Relaxed point defects in LaTa2N4 (Pnma)

Each is one defect in a periodic cell, named by the atoms that it adds and removes. Nearby atoms may have rearranged, and its site needn't be the most stable one. Unless it was free, the lattice is the bulk crystal's, which may come from another functional.

One N vacancy (La12N47Ta24), relaxed in r2SCAN:
83
Lattice="0 -9.4439 0 -9.8417 0 0 0 0 -11.3193" pbc="T T T"
N -3.813 -8.657 -11.058
N -3.803 -5.51 -11.062
N -3.803 -2.36 -11.062
N -0.74 -8.657 -10.5
N -0.739 -5.504 -10.496
N -0.739 -2.366 -10.496
Ta -5.679 -8.657 -10.138
Ta -9.145 -7.082 -10.123
Ta -5.688 -5.514 -10.145
Ta -9.153 -3.935 -10.133
Ta -5.688 -2.356 -10.145
Ta -9.145 -0.788 -10.123
N -7.792 -8.657 -9.614
La -2.5 -7.089 -9.581
N -7.784 -5.51 -9.615
La -2.514 -3.935 -9.563
N -7.784 -2.36 -9.615
La -2.5 -0.781 -9.581
N -5.172 -7.105 -8.799
N -5.145 -3.935 -8.842
N -5.172 -0.765 -8.799
N -0.241 -7.093 -8.141
N -0.225 -3.935 -8.137
N -0.241 -0.777 -8.141
N -2.9 -8.657 -7.378
La -7.432 -7.079 -7.407
N -2.845 -5.522 -7.361
La -7.43 -3.935 -7.42
N -2.845 -2.348 -7.361
La -7.432 -0.791 -7.407
Ta -4.182 -6.985 -6.877
Ta -4.263 -3.935 -6.872
Ta -4.182 -0.885 -6.877
Ta -0.785 -8.657 -6.84
Ta -0.732 -5.506 -6.834
Ta -0.732 -2.364 -6.834
N -5.69 -5.516 -6.498
N -5.69 -2.354 -6.498
N -8.708 -8.657 -5.918
N -8.731 -5.51 -5.905
N -8.731 -2.36 -5.905
N -1.118 -7.086 -5.411
N -1.125 -3.935 -5.414
N -1.118 -0.783 -5.411
N -4.216 -7.112 -4.87
N -4.216 -0.758 -4.87
N -4.199 -3.935 -4.834
Ta -9.09 -7.087 -4.488
Ta -5.631 -5.519 -4.479
Ta -9.085 -3.935 -4.485
Ta -5.631 -2.351 -4.479
Ta -9.09 -0.783 -4.488
Ta -5.592 -8.657 -4.364
N -6.985 -7.083 -3.976
N -6.989 -3.935 -3.967
N -6.985 -0.787 -3.976
La -2.423 -8.657 -3.905
La -2.428 -5.506 -3.915
La -2.428 -2.364 -3.915
N -9.607 -8.657 -3.181
N -9.617 -5.51 -3.18
N -9.617 -2.36 -3.18
N -4.703 -8.657 -2.502
N -4.702 -5.518 -2.482
N -4.702 -2.351 -2.482
La -7.33 -5.506 -1.757
La -7.33 -2.364 -1.757
La -7.33 -8.657 -1.74
N -2.06 -7.087 -1.701
N -2.059 -3.935 -1.71
N -2.06 -0.783 -1.701
Ta -0.693 -8.657 -1.206
Ta -4.169 -7.062 -1.159
Ta -0.697 -5.511 -1.208
Ta -4.169 -3.935 -1.171
Ta -0.697 -2.359 -1.208
Ta -4.169 -0.808 -1.159
N -9.101 -7.08 -0.825
N -9.099 -3.935 -0.833
N -9.101 -0.79 -0.825
N -6.041 -7.084 -0.244
N -6.043 -3.935 -0.243
N -6.041 -0.786 -0.244
